Relaxed structures from a DFT study of interstitial H in amorphous In-Zn oxide (In:Zn = 1:1)

They can include metastable forms and reference structures, such as a clean host or a free molecule. Learned potentials proposed many of the starting structures, and made any amorphous part.

A periodic cell (HIn36O90Zn36, charge +1), relaxed in r2SCAN:
163
Lattice="12.6765 0 0 0 12.6765 0 0 0 12.6765" pbc="T T T"
Zn 11.26 2.895 0.012
In 7.74 3.182 0.085
O 11.881 4.749 0.062
O 11.516 9.223 0.216
Zn 12.516 10.984 0.179
Zn 1.773 1.608 0.469
Zn 10.355 5.736 0.731
Zn 6.982 10.248 0.77
In 1.076 5.204 0.867
O 0.869 7.399 0.909
O 5.665 6.537 1.016
In 4.347 4.922 1.159
O 8.742 4.702 1.262
Zn 7.596 6.278 1.46
O 3.532 9.736 1.469
O 2.097 0.049 1.565
O 9.232 0.066 1.653
Zn 2.456 8.13 1.689
O 1.751 3.124 1.829
O 8.78 9.554 1.762
In 3.992 11.863 1.822
O 11.041 2.706 1.898
Zn 12.018 8.202 1.879
O 11.988 11.829 1.853
O 4.749 1.188 2.014
O 7.446 2.364 2.006
O 6.193 11.343 2.097
Zn 11.084 0.865 2.184
O 10.511 6.956 2.186
Zn 7.343 0.421 2.287
O 3.353 6.483 2.482
In 10.156 10.989 2.526
Zn 3.35 2.444 2.711
Zn 9.415 3.372 2.717
Zn 5.249 7.321 2.726
O 0.411 5.427 2.78
O 4.732 3.923 2.988
Zn 0.908 12.408 2.964
In 0.07 3.356 3.248
O 7.414 6.961 3.277
Zn 6.676 3.376 3.449
In 9.197 8.215 3.373
O 11.207 9.306 3.371
O 1.667 8.519 3.526
O 12.489 1.308 3.708
Zn 11.36 6.067 3.763
Zn 3.232 9.621 3.837
O 5.053 8.773 3.885
O 10.874 4.208 4.015
In 6.352 10.505 4.028
O 3.935 11.501 4.034
In 1.872 6.36 4.08
O 6.859 0.032 4.243
O 8.522 2.791 4.406
Zn 0.201 9.54 4.382
O 10.176 12.118 4.35
O 3.322 1.804 4.53
O 8.278 9.768 4.585
O 0.807 11.403 4.628
In 4.951 0.654 4.748
Zn 4.514 4.665 4.815
O 1.286 4.153 4.94
O 6.448 4.589 4.976
O 9.805 6.949 4.986
O 12.669 6.691 5.113
In 7.887 6.085 5.186
In 11.908 0.289 5.416
O 3.68 6.311 5.449
In 8.175 1.075 5.538
In 10.072 3.539 5.761
O 2.992 9.434 5.933
In 9.563 10.882 5.895
In 2.127 2.665 6.036
In 4.759 8.216 5.958
In 2.499 11.566 5.979
O 5.972 10.082 6.072
Zn 11.208 7.693 6.16
O 1.17 0.817 6.276
O 10.197 1.538 6.334
O 6.386 2.006 6.347
O 12.592 9.076 6.269
Zn 0.353 5.245 6.36
O 6.752 7.389 6.365
Zn 7.676 9.066 6.626
O 3.92 3.613 6.68
O 8.681 4.767 6.748
O 4.439 12.589 6.711
Zn 1.658 8.316 6.836
Zn 6.863 3.895 6.86
O 8.135 12.135 6.942
O 9.603 9.12 7.008
O 11.523 4.293 7.094
O 11.081 11.843 7.065
O 1.668 6.234 7.449
Zn 12.302 10.444 7.528
In 3.7 5.537 7.643
In 6.125 11.413 7.625
In 4.814 1.905 7.73
O 1.401 11.306 7.798
O 4.487 7.558 8.002
O 1.416 2.908 8.091
O 5.911 5.056 8.116
Zn 9.996 5.486 8.094
O 11.403 6.984 8.093
In 9.816 0.54 8.266
In 1.134 0.672 8.37
In 6.558 7.127 8.494
O 6.846 9.485 8.597
O 8.454 2.039 8.821
In 12.181 3.335 8.824
O 1.741 8.605 8.805
O 3.193 1.233 8.898
O 8.668 6.818 8.919
Zn 0.551 7.037 8.87
In 10.149 8.42 8.911
O 11.774 1.265 9.094
Zn 3.634 8.581 9.38
O 11.811 9.903 9.369
O 5.987 12.196 9.545
O 5.496 2.463 9.623
O 10.647 4.467 9.737
O 3.585 4.922 9.744
In 1.294 10.396 9.817
Zn 7.042 1.2 9.898
O 9.021 12.158 9.919
In 2.672 3.068 10.045
O 3.495 10.495 10.016
Zn 9.254 3.15 10.129
In 5.742 4.44 10.249
O 1.348 12.481 10.312
In 7.293 10.517 10.401
Zn 10.487 10.916 10.353
In 3.648 12.579 10.441
O 0.738 3.781 10.54
O 6.272 6.513 10.501
O 9.225 9.325 10.477
O 0.694 6.72 10.768
O 7.84 4.285 10.923
Zn 12.334 0.601 10.959
Zn 11.781 5.575 10.958
Zn 2.676 6.269 11.01
In 8.408 6.295 10.956
H 0.487 3.085 11.271
O 3.732 7.882 11.256
O 10.325 6.783 11.646
O 3.206 1.813 11.673
O 11.151 12.025 11.785
O 7.078 1.236 11.928
O 9.611 2.262 11.901
Zn 0.368 8.276 11.907
O 5.917 9.565 11.922
O 1.317 10.011 11.911
Zn 5.728 7.619 12.011
In 9.118 0.183 12.144
O 0.174 1.972 12.149
In 3.744 9.903 12.062
O 8.256 10.964 12.214
O 4.392 12.068 12.34
O 5.554 3.691 12.479
O 2.794 5.021 12.479
In 9.519 8.823 12.52
In 5.096 1.559 12.646
O 7.899 7.494 12.625

A periodic cell (HIn36O90Zn36, charge +1), relaxed in HSE06:
163
Lattice="12.6765 0 0 0 12.6765 0 0 0 12.6765" pbc="T T T"
Zn 11.269 2.885 0.046
In 7.733 3.176 0.087
O 11.892 4.745 0.082
O 11.495 9.207 0.205
Zn 12.492 10.972 0.165
Zn 1.756 1.629 0.487
Zn 10.346 5.72 0.737
Zn 6.997 10.274 0.758
In 1.073 5.209 0.891
O 0.871 7.399 0.918
O 5.663 6.548 1.022
In 4.357 4.938 1.151
O 8.727 4.695 1.262
O 3.53 9.756 1.434
Zn 7.595 6.285 1.463
O 2.115 0.074 1.585
O 9.23 0.04 1.654
Zn 2.455 8.148 1.696
O 8.804 9.538 1.744
O 1.749 3.127 1.85
O 11.992 11.821 1.847
In 3.996 11.875 1.808
O 11.043 2.686 1.925
Zn 11.997 8.184 1.861
O 4.753 1.194 1.96
O 7.462 2.371 2.01
O 6.2 11.338 2.109
Zn 11.054 0.845 2.244
O 10.506 6.935 2.2
Zn 7.347 0.43 2.299
O 3.356 6.496 2.491
In 10.177 10.962 2.501
Zn 3.372 2.44 2.709
Zn 9.41 3.362 2.721
Zn 5.239 7.324 2.735
O 0.428 5.419 2.8
O 4.737 3.945 2.969
Zn 0.903 12.407 2.958
In 0.074 3.35 3.262
O 7.433 6.965 3.283
Zn 6.668 3.385 3.442
In 9.206 8.215 3.371
O 11.215 9.289 3.357
O 1.69 8.528 3.538
O 12.495 1.308 3.725
Zn 11.359 6.052 3.778
O 5.064 8.782 3.898
Zn 3.247 9.634 3.859
O 10.88 4.193 4.03
In 6.366 10.507 4.027
O 3.93 11.514 4.021
In 1.875 6.379 4.074
O 6.843 0.052 4.261
O 10.243 12.079 4.318
O 8.508 2.797 4.42
Zn 0.203 9.545 4.374
O 3.383 1.85 4.547
O 8.286 9.781 4.565
O 0.829 11.4 4.631
In 4.931 0.615 4.777
Zn 4.513 4.669 4.812
O 1.282 4.123 4.951
O 6.446 4.607 4.973
O 9.798 6.963 4.99
O 0.009 6.684 5.114
In 7.888 6.096 5.189
In 11.924 0.275 5.411
O 3.674 6.314 5.449
In 8.129 1.114 5.573
In 10.07 3.531 5.766
In 9.555 10.909 5.867
In 2.14 2.656 6.038
In 4.769 8.219 5.962
O 3.012 9.443 5.95
In 2.484 11.552 6.004
O 5.982 10.092 6.066
Zn 11.224 7.691 6.154
O 1.194 0.808 6.272
O 10.175 1.53 6.315
O 12.601 9.078 6.26
O 6.373 2.021 6.392
Zn 0.367 5.232 6.355
O 6.755 7.392 6.369
Zn 7.682 9.069 6.626
O 3.905 3.609 6.723
O 8.686 4.772 6.733
O 4.43 12.58 6.728
Zn 1.663 8.319 6.833
Zn 6.852 3.919 6.858
O 8.135 12.14 6.913
O 9.603 9.164 7.001
O 11.08 11.853 7.04
O 11.523 4.287 7.093
O 1.671 6.227 7.461
Zn 12.281 10.441 7.52
In 6.142 11.406 7.617
In 3.698 5.542 7.652
In 4.799 1.897 7.752
O 1.38 11.312 7.805
O 4.487 7.561 7.996
O 1.406 2.886 8.086
O 5.901 5.072 8.122
Zn 9.999 5.486 8.095
O 11.386 7.001 8.091
In 9.822 0.54 8.253
In 1.125 0.675 8.36
In 6.552 7.131 8.496
O 6.856 9.463 8.595
O 8.485 2.032 8.833
In 12.18 3.332 8.813
O 1.735 8.613 8.798
O 3.183 1.227 8.922
O 8.662 6.82 8.921
Zn 0.539 7.048 8.865
In 10.123 8.432 8.885
O 11.777 1.271 9.071
Zn 3.622 8.593 9.372
O 11.8 9.895 9.355
O 6.074 12.164 9.515
O 5.51 2.465 9.614
O 10.658 4.455 9.731
O 3.585 4.907 9.749
In 1.272 10.385 9.811
Zn 7.053 1.191 9.889
O 9.058 12.158 9.901
In 2.659 3.071 10.029
O 3.469 10.518 10.029
Zn 9.262 3.144 10.152
In 5.747 4.434 10.241
O 1.308 12.475 10.299
In 7.307 10.52 10.383
Zn 10.488 10.904 10.361
O 0.734 3.759 10.526
O 6.277 6.5 10.492
O 9.229 9.311 10.476
In 3.509 12.592 10.502
O 0.687 6.713 10.759
Zn 12.303 0.619 10.946
O 7.838 4.281 10.931
In 8.405 6.282 10.945
Zn 11.778 5.562 10.974
Zn 2.675 6.268 11.021
O 3.738 7.889 11.241
H 0.481 3.074 11.259
O 3.192 1.832 11.668
O 10.307 6.752 11.655
O 11.145 12.03 11.782
O 7.075 1.246 11.928
O 9.61 2.254 11.924
Zn 0.372 8.266 11.912
O 5.935 9.567 11.911
O 1.288 10.008 11.887
Zn 5.746 7.617 12.002
In 3.782 9.902 12.044
In 9.123 0.182 12.144
O 0.17 1.972 12.139
O 8.258 10.978 12.188
O 4.375 12.076 12.324
O 5.551 3.696 12.472
O 2.787 5.05 12.513
In 9.513 8.795 12.506
In 5.092 1.569 12.61
O 7.901 7.477 12.609

A periodic cell (In36O90Zn36), relaxed in r2SCAN:
162
Lattice="12.6765 0 0 0 12.6765 0 0 0 12.6765" pbc="T T T"
O 12.629 1.48 0.012
In 7.787 3.196 0.07
O 11.916 4.812 0.123
Zn 12.5 10.953 0.126
O 11.536 9.194 0.186
Zn 1.782 1.702 0.488
Zn 10.355 5.753 0.738
Zn 7.043 10.228 0.785
In 1.119 5.249 0.897
O 0.898 7.439 0.93
O 5.651 6.534 1.023
O 8.743 4.737 1.224
In 4.335 4.901 1.178
Zn 7.591 6.284 1.451
O 3.499 9.806 1.471
O 9.247 0.1 1.602
Zn 11.511 0.918 1.698
Zn 2.477 8.167 1.728
O 8.84 9.602 1.741
O 2.329 0.347 1.828
O 1.797 3.221 1.83
In 4.101 11.893 1.847
O 11.058 2.738 1.854
Zn 12.021 8.229 1.881
O 12.127 11.771 1.851
O 4.958 1.193 1.972
O 7.554 2.412 2.018
O 6.234 11.312 2.104
O 10.51 6.994 2.187
Zn 7.336 0.452 2.266
O 3.342 6.482 2.489
In 10.201 11.111 2.507
Zn 3.352 2.281 2.674
Zn 9.419 3.217 2.696
Zn 5.248 7.325 2.732
O 0.394 5.467 2.794
O 4.715 3.873 2.983
Zn 1.006 12.441 3.01
In 0.05 3.383 3.221
O 7.413 7 3.26
Zn 6.663 3.385 3.425
In 9.204 8.272 3.361
O 11.208 9.365 3.356
O 1.685 8.531 3.562
O 12.579 1.333 3.679
Zn 11.33 6.072 3.764
O 5.032 8.77 3.9
Zn 3.227 9.664 3.88
O 10.852 4.209 4.006
In 1.855 6.363 4.1
In 6.32 10.528 4.057
O 4.035 11.502 4.063
O 6.862 0.051 4.245
O 8.487 2.794 4.439
Zn 0.195 9.563 4.374
O 10.16 12.122 4.372
O 3.341 1.799 4.548
O 8.244 9.765 4.607
O 0.861 11.399 4.635
Zn 4.478 4.639 4.794
In 4.984 0.688 4.855
O 1.27 4.172 4.942
O 6.421 4.608 4.957
O 9.787 6.983 4.976
O 12.644 6.695 5.127
In 7.869 6.108 5.16
In 11.884 0.334 5.36
O 3.669 6.298 5.453
In 8.172 1.076 5.555
In 10.045 3.56 5.754
In 9.556 10.877 5.895
In 2.098 2.665 6.022
In 4.742 8.206 5.968
O 2.99 9.451 5.971
In 2.497 11.584 6.032
O 5.952 10.082 6.1
Zn 11.199 7.704 6.159
O 1.147 0.819 6.282
O 10.209 1.557 6.324
O 12.581 9.097 6.261
O 6.332 1.988 6.368
Zn 0.326 5.239 6.372
O 6.733 7.384 6.376
Zn 7.659 9.063 6.639
O 3.889 3.611 6.683
O 8.642 4.791 6.728
Zn 6.829 3.904 6.833
Zn 1.635 8.321 6.836
O 4.4 12.595 6.784
O 8.125 12.131 6.943
O 9.585 9.13 7.026
O 11.085 11.865 7.038
O 11.479 4.311 7.101
O 1.647 6.251 7.444
Zn 12.29 10.466 7.519
In 3.667 5.526 7.652
In 6.11 11.409 7.651
In 4.766 1.948 7.802
O 1.378 11.341 7.832
O 4.463 7.549 8.013
O 1.341 2.939 8.066
O 5.875 5.034 8.125
Zn 9.96 5.503 8.081
O 11.394 6.996 8.085
In 9.827 0.541 8.253
In 1.089 0.718 8.382
In 6.533 7.111 8.507
O 6.812 9.467 8.618
O 8.458 2.045 8.771
O 1.722 8.624 8.805
In 12.112 3.35 8.851
O 8.642 6.83 8.918
Zn 0.535 7.044 8.875
In 10.142 8.413 8.921
O 3.125 1.322 8.959
O 11.743 1.255 9.14
Zn 3.618 8.618 9.366
O 11.795 9.914 9.354
O 6.004 12.187 9.56
O 5.539 2.425 9.666
O 10.559 4.517 9.727
O 3.54 4.899 9.747
In 1.268 10.416 9.818
Zn 7.086 1.171 9.881
O 9.005 12.184 9.901
O 3.475 10.537 10.014
Zn 9.232 3.143 10.105
In 2.428 3.157 10.156
In 5.702 4.418 10.268
Zn 10.452 10.92 10.324
O 1.303 12.517 10.337
In 7.264 10.508 10.413
O 6.26 6.492 10.513
O 9.211 9.326 10.475
In 3.552 12.631 10.463
O 0.49 3.691 10.615
O 0.716 6.716 10.765
O 7.816 4.273 10.901
Zn 12.304 0.662 11.008
Zn 11.85 5.478 10.957
Zn 2.7 6.304 11.002
In 8.425 6.267 10.954
O 3.741 7.916 11.24
O 10.343 6.77 11.627
O 3.15 1.873 11.713
O 11.126 11.977 11.766
O 7.115 1.261 11.923
O 9.683 2.29 11.863
Zn 0.384 8.255 11.905
O 1.329 10.008 11.897
Zn 5.734 7.62 12.013
O 5.905 9.571 11.957
In 9.129 0.2 12.132
In 3.744 9.93 12.061
O 8.239 10.985 12.188
O 4.351 12.111 12.332
O 5.561 3.702 12.485
O 2.81 5.045 12.459
In 9.539 8.804 12.508
In 5.108 1.584 12.587
Zn 11.393 2.981 12.578
O 7.896 7.504 12.608

A periodic cell (HIn36O90Zn36, charge -1), relaxed in r2SCAN:
163
Lattice="12.6765 0 0 0 12.6765 0 0 0 12.6765" pbc="T T T"
O 11.911 4.861 0.011
O 12.585 1.604 0.098
Zn 12.543 11.052 0.091
O 11.512 9.297 0.248
Zn 1.783 1.814 0.49
O 8.678 4.992 0.578
Zn 7.083 10.276 0.811
In 1.089 5.375 0.861
O 5.675 6.599 0.999
O 0.886 7.531 1.006
In 4.344 4.959 1.148
Zn 10.451 5.069 1.401
Zn 7.647 6.416 1.37
O 3.539 9.824 1.427
O 9.633 0.366 1.635
Zn 11.614 0.995 1.691
O 8.879 9.658 1.748
O 2.316 0.443 1.847
O 4.926 1.197 1.841
O 10.88 3.072 1.818
O 1.802 3.289 1.849
Zn 2.482 8.241 1.764
In 4.018 11.892 1.814
O 7.499 2.406 1.925
Zn 11.927 8.145 1.857
O 12.226 11.757 1.852
O 6.195 11.339 2.112
O 10.468 6.845 2.201
Zn 6.784 0.595 2.278
O 3.356 6.513 2.465
In 10.302 11.117 2.468
Zn 9.364 2.186 2.621
Zn 3.375 2.329 2.654
Zn 5.244 7.366 2.7
O 0.402 5.529 2.778
O 4.767 3.886 2.936
Zn 1.025 12.446 3.017
O 7.464 6.968 3.226
In 0.103 3.455 3.257
O 11.217 9.307 3.329
Zn 6.744 3.429 3.398
In 9.223 8.275 3.353
O 12.453 1.372 3.568
O 1.752 8.554 3.61
Zn 11.372 6.157 3.888
O 5.07 8.787 3.904
Zn 3.264 9.682 3.961
O 3.989 11.531 4.045
O 11.041 4.282 4.133
In 1.903 6.376 4.113
In 6.363 10.536 4.076
O 6.769 0.083 4.264
O 8.521 2.616 4.34
Zn 0.196 9.525 4.36
O 10.209 12.027 4.363
O 3.354 1.86 4.526
O 8.259 9.741 4.62
O 0.834 11.395 4.615
Zn 4.524 4.61 4.771
O 1.342 4.22 4.931
O 6.477 4.57 4.943
In 4.898 0.656 4.961
O 9.803 7.027 5.016
In 7.887 6.126 5.171
O 0.045 6.771 5.163
In 11.873 0.312 5.324
O 3.757 6.287 5.413
In 8.084 1.055 5.648
In 10.033 3.524 5.679
In 9.571 10.82 5.921
In 2.098 2.676 6.026
In 4.782 8.198 5.986
O 3.002 9.437 6.022
O 5.974 10.068 6.106
In 2.424 11.54 6.077
O 1.119 0.815 6.22
O 10.187 1.529 6.269
Zn 11.169 7.747 6.278
O 12.562 9.139 6.252
O 6.264 1.967 6.406
Zn 0.296 5.252 6.365
O 6.769 7.382 6.401
O 3.895 3.584 6.708
O 8.633 4.74 6.673
Zn 1.579 8.274 6.843
Zn 7.705 9.039 6.8
O 4.337 12.546 6.842
Zn 6.83 3.878 6.859
O 8.108 12.073 6.939
O 11.423 4.334 7.05
O 11.076 11.877 7.045
O 9.632 9.123 7.154
O 1.71 6.25 7.349
In 3.692 5.522 7.63
Zn 12.218 10.435 7.563
In 6.056 11.35 7.686
O 1.305 11.356 7.84
In 4.719 1.932 7.885
O 1.254 2.899 7.982
O 4.502 7.53 8.016
O 5.862 5.011 8.116
Zn 9.94 5.502 8.063
O 11.458 6.952 8.101
In 9.829 0.563 8.219
In 1.007 0.746 8.36
O 8.367 2.031 8.604
In 6.558 7.077 8.562
O 6.77 9.446 8.654
In 12.051 3.442 8.816
O 1.73 8.56 8.789
O 3.041 1.324 8.948
O 8.627 6.776 8.936
Zn 0.665 6.744 8.969
O 11.674 1.343 9.104
In 10.231 8.261 9.16
Zn 3.622 8.64 9.316
O 11.803 9.92 9.407
O 6.084 12.163 9.556
O 10.448 4.493 9.748
O 3.539 4.913 9.746
O 5.502 2.367 9.751
O 0.568 4.777 9.834
In 1.256 10.346 9.798
Zn 7.109 1.149 9.853
O 9.026 12.319 9.934
Zn 9.153 3.105 9.954
O 3.46 10.579 9.966
In 2.213 3.321 10.109
In 5.646 4.419 10.255
Zn 10.482 11.029 10.267
O 1.189 12.46 10.305
O 9.186 9.522 10.413
In 7.293 10.567 10.437
In 3.318 0.003 10.513
H 0.737 2.357 10.629
O 6.297 6.453 10.557
O 7.734 4.195 10.726
Zn 11.821 5.744 10.936
O 0.823 6.994 10.926
Zn 12.339 0.8 11.012
Zn 2.712 6.398 11.017
In 8.524 6.124 11.051
O 10.414 7.131 11.109
O 3.834 7.968 11.201
O 3.096 1.944 11.703
O 11.179 12.072 11.733
O 9.652 2.321 11.777
O 7.109 1.261 11.915
O 1.394 10.135 11.926
Zn 5.804 7.679 11.963
Zn 0.397 8.438 12.002
O 5.958 9.645 11.97
In 3.789 9.964 12.007
In 9.188 0.27 12.145
O 8.28 11.098 12.257
O 4.275 12.139 12.299
In 5.066 1.618 12.416
O 2.784 5.082 12.446
In 9.563 8.896 12.411
Zn 11.287 3.039 12.519
O 5.537 3.734 12.465
O 7.954 7.613 12.513
In 7.735 3.227 12.633

A periodic cell (HIn36O90Zn36, charge -1), relaxed in HSE06:
163
Lattice="12.6765 0 0 0 12.6765 0 0 0 12.6765" pbc="T T T"
O 11.914 4.86 0.023
O 12.583 1.596 0.082
Zn 12.53 11.028 0.092
O 11.515 9.262 0.234
Zn 1.779 1.809 0.49
O 8.662 4.958 0.632
Zn 7.104 10.289 0.799
In 1.084 5.365 0.879
O 5.674 6.602 1.008
O 0.903 7.517 1.016
In 4.355 4.966 1.151
Zn 10.445 5.059 1.412
Zn 7.645 6.412 1.373
O 3.538 9.83 1.391
O 9.651 0.351 1.631
Zn 11.624 0.983 1.687
O 8.92 9.653 1.712
O 4.924 1.187 1.82
O 10.892 3.059 1.84
Zn 11.929 8.13 1.85
Zn 2.495 8.242 1.777
In 4.028 11.884 1.796
O 2.335 0.439 1.852
O 7.499 2.392 1.926
O 1.785 3.274 1.857
O 12.241 11.745 1.854
O 6.21 11.327 2.117
O 10.473 6.837 2.216
Zn 6.769 0.588 2.288
O 3.372 6.513 2.489
In 10.323 11.109 2.461
Zn 9.359 2.168 2.618
Zn 3.369 2.312 2.662
Zn 5.247 7.365 2.718
O 0.418 5.519 2.792
O 4.766 3.885 2.922
Zn 1.031 12.454 3.023
O 7.484 6.987 3.229
In 0.104 3.45 3.268
In 9.236 8.289 3.346
O 11.232 9.3 3.317
Zn 6.748 3.427 3.397
O 12.46 1.369 3.58
O 1.769 8.559 3.62
Zn 11.369 6.149 3.905
O 5.073 8.789 3.922
Zn 3.269 9.697 3.991
O 4.034 11.523 4.007
O 11.051 4.273 4.147
In 1.902 6.388 4.109
In 6.357 10.541 4.077
O 6.752 0.098 4.278
O 8.515 2.614 4.346
Zn 0.204 9.539 4.36
O 10.267 11.993 4.354
O 3.364 1.859 4.542
O 8.268 9.773 4.58
O 0.886 11.395 4.625
Zn 4.527 4.639 4.746
O 1.342 4.2 4.937
O 6.48 4.6 4.924
In 4.876 0.626 4.962
O 9.798 7.049 5.013
In 7.892 6.149 5.167
O 0.058 6.773 5.163
In 11.874 0.316 5.328
O 3.749 6.294 5.418
In 8.047 1.086 5.669
In 10.031 3.52 5.679
In 9.55 10.846 5.906
In 2.098 2.668 6.029
In 4.788 8.204 5.992
O 3.015 9.453 6.042
O 5.988 10.071 6.106
In 2.406 11.532 6.126
O 1.106 0.82 6.236
O 10.168 1.529 6.256
Zn 11.173 7.763 6.274
O 12.567 9.15 6.252
O 6.244 1.982 6.417
Zn 0.306 5.247 6.356
O 6.77 7.388 6.402
O 8.634 4.749 6.648
O 3.875 3.584 6.733
Zn 6.813 3.907 6.839
Zn 1.578 8.281 6.849
Zn 7.707 9.041 6.821
O 4.324 12.528 6.833
O 8.095 12.086 6.913
O 11.426 4.326 7.042
O 11.06 11.89 7.034
O 9.629 9.16 7.149
O 1.715 6.252 7.356
In 3.686 5.525 7.633
Zn 12.187 10.44 7.565
In 6.069 11.35 7.676
In 4.7 1.936 7.881
O 1.275 11.367 7.857
O 1.263 2.891 7.985
O 4.497 7.534 8.008
O 5.849 5.027 8.113
Zn 9.938 5.5 8.059
O 11.435 6.966 8.098
In 9.84 0.577 8.214
In 1.005 0.756 8.371
O 8.388 2.031 8.615
In 6.543 7.075 8.556
O 6.77 9.442 8.655
In 12.056 3.449 8.802
O 1.72 8.573 8.792
O 3.046 1.297 8.95
O 8.611 6.788 8.924
Zn 0.652 6.747 8.964
O 11.682 1.361 9.101
In 10.213 8.267 9.154
Zn 3.607 8.644 9.316
O 11.791 9.912 9.406
O 6.128 12.146 9.53
O 5.511 2.386 9.713
O 10.45 4.481 9.728
O 3.538 4.899 9.75
Zn 7.105 1.153 9.843
O 0.561 4.778 9.816
In 1.243 10.349 9.796
O 9.066 12.328 9.916
Zn 9.154 3.104 9.981
O 3.442 10.594 9.975
In 2.21 3.321 10.078
In 5.649 4.415 10.247
Zn 10.472 11.017 10.28
O 1.169 12.462 10.304
O 9.179 9.507 10.437
In 7.29 10.558 10.434
In 3.269 0.01 10.544
O 6.288 6.449 10.542
H 0.768 2.374 10.628
O 7.736 4.21 10.745
Zn 11.819 5.727 10.939
O 0.82 6.98 10.919
Zn 12.308 0.777 11.01
In 8.504 6.132 11.022
Zn 2.708 6.391 11.034
O 10.393 7.11 11.089
O 3.83 7.972 11.194
O 3.107 1.941 11.702
O 9.645 2.318 11.798
O 11.162 12.055 11.752
O 7.094 1.29 11.902
O 1.381 10.132 11.906
Zn 5.799 7.668 11.96
Zn 0.43 8.424 12.011
O 5.969 9.632 11.961
In 3.81 9.966 11.989
In 9.187 0.276 12.139
O 8.24 11.147 12.226
O 4.273 12.137 12.287
In 5.065 1.623 12.416
In 9.583 8.84 12.404
Zn 11.288 3.034 12.545
O 5.53 3.738 12.459
O 2.786 5.107 12.488
O 7.965 7.585 12.503
In 7.722 3.228 12.64

A periodic cell (HIn36O90Zn36, charge +1), relaxed in r2SCAN:
163
Lattice="12.6765 0 0 0 12.6765 0 0 0 12.6765" pbc="T T T"
O 12.614 1.517 0.123
O 11.908 4.961 0.098
O 11.539 9.187 0.134
Zn 12.535 10.922 0.091
Zn 1.789 1.806 0.516
O 8.646 5.043 0.582
Zn 7.04 10.265 0.792
In 1.117 5.314 0.947
O 0.909 7.459 0.868
O 5.659 6.612 1
In 4.377 4.942 1.157
Zn 10.414 5.046 1.384
Zn 7.635 6.467 1.387
O 3.476 9.83 1.421
O 9.667 0.403 1.635
Zn 11.624 1.001 1.693
Zn 11.928 8.083 1.745
Zn 2.43 8.217 1.733
O 8.874 9.71 1.729
O 4.96 1.192 1.813
O 12.261 11.722 1.831
In 4.037 11.891 1.794
O 2.371 0.498 1.889
O 7.536 2.414 1.949
O 1.767 3.317 1.868
O 10.959 3.184 1.957
O 6.181 11.324 2.116
O 10.454 6.829 2.194
Zn 6.807 0.591 2.263
O 3.357 6.517 2.491
In 10.308 11.151 2.458
Zn 9.412 2.216 2.613
Zn 3.384 2.311 2.672
Zn 5.223 7.4 2.68
O 4.766 3.871 2.948
O 0.394 5.635 2.884
Zn 1.03 12.491 2.992
O 7.478 7.007 3.243
O 11.221 9.296 3.198
In 0.112 3.464 3.296
In 9.231 8.309 3.31
Zn 6.776 3.445 3.406
O 12.446 1.373 3.566
O 1.7 8.595 3.551
Zn 11.38 6.207 3.856
O 5.044 8.786 3.909
Zn 3.248 9.7 3.883
In 1.975 6.39 4.147
In 6.359 10.53 4.073
O 3.991 11.549 4.051
O 6.798 0.09 4.241
Zn 0.16 9.669 4.199
O 8.599 2.679 4.35
O 10.21 12.031 4.367
O 3.36 1.848 4.55
O 11.366 4.414 4.554
O 8.259 9.732 4.634
O 0.848 11.479 4.62
Zn 4.538 4.624 4.766
In 4.938 0.679 4.947
O 1.43 4.209 4.931
O 6.49 4.587 4.943
O 9.873 7.029 4.961
In 7.893 6.164 5.169
In 11.877 0.329 5.33
O 3.736 6.253 5.524
O 0.45 6.903 5.532
In 8.134 1.047 5.594
In 10.027 3.53 5.77
O 2.955 9.462 5.945
In 9.584 10.825 5.934
In 4.735 8.213 5.992
In 2.474 11.583 6.029
In 2.147 2.693 6.077
O 12.278 9.33 6.063
O 5.936 10.079 6.1
Zn 0.089 5.109 6.171
O 1.092 0.904 6.279
O 10.191 1.532 6.274
Zn 11.035 7.857 6.281
O 6.337 1.97 6.409
O 6.736 7.385 6.401
Zn 1.353 8.451 6.516
O 8.648 4.808 6.681
Zn 7.646 9.066 6.749
O 3.952 3.534 6.754
O 4.364 12.574 6.835
Zn 6.866 3.887 6.855
O 8.106 12.09 6.938
O 11.054 11.92 7.06
O 9.549 9.129 7.172
O 11.407 4.256 7.259
Zn 12.199 10.483 7.547
In 3.803 5.464 7.671
In 6.085 11.371 7.675
O 1.607 5.569 7.782
O 1.314 11.356 7.79
In 4.8 1.891 7.895
O 11.383 7.011 8.049
O 4.471 7.494 8.012
O 1.321 2.996 8.146
H 1.489 4.634 8.088
O 5.912 5.003 8.147
Zn 9.945 5.494 8.126
In 9.837 0.599 8.229
In 1.024 0.726 8.379
O 1.658 8.543 8.51
In 6.554 7.105 8.567
O 8.455 2.125 8.668
O 6.726 9.463 8.658
Zn 0.533 6.971 8.762
O 3.077 1.304 8.959
In 12.075 3.363 9.003
O 8.606 6.761 8.96
O 11.727 1.26 9.165
In 10.135 8.294 9.152
Zn 3.532 8.585 9.263
O 11.793 9.919 9.374
O 6.026 12.211 9.552
In 1.244 10.345 9.724
O 5.515 2.351 9.788
O 3.565 4.842 9.788
Zn 7.176 1.162 9.859
O 10.566 4.588 9.863
O 3.424 10.501 9.914
O 9.011 12.379 9.944
Zn 9.247 3.147 10.062
In 2.43 3.122 10.192
Zn 10.453 11.045 10.231
In 5.7 4.406 10.281
O 1.253 12.473 10.318
O 9.13 9.58 10.397
In 7.216 10.58 10.453
In 3.436 12.588 10.453
O 6.271 6.466 10.564
O 7.783 4.22 10.749
O 0.729 6.705 10.685
O 0.459 3.347 10.789
Zn 11.666 5.794 11.05
Zn 2.704 6.283 11.002
Zn 12.346 0.69 11.064
In 8.462 6.182 11.098
O 10.34 7.217 11.108
O 3.717 7.922 11.146
O 3.114 1.856 11.735
Zn 0.385 8.25 11.831
O 1.351 9.979 11.815
O 11.157 11.982 11.759
O 7.17 1.289 11.916
O 9.77 2.369 11.852
Zn 5.752 7.677 11.962
O 5.883 9.627 11.96
In 3.708 9.905 11.995
In 9.214 0.292 12.147
O 8.213 11.142 12.249
O 4.296 12.085 12.278
In 5.117 1.595 12.403
Zn 11.574 3.096 12.359
In 9.531 8.972 12.399
O 5.563 3.718 12.468
O 2.801 5.061 12.491
O 7.915 7.683 12.542
In 7.781 3.24 12.659
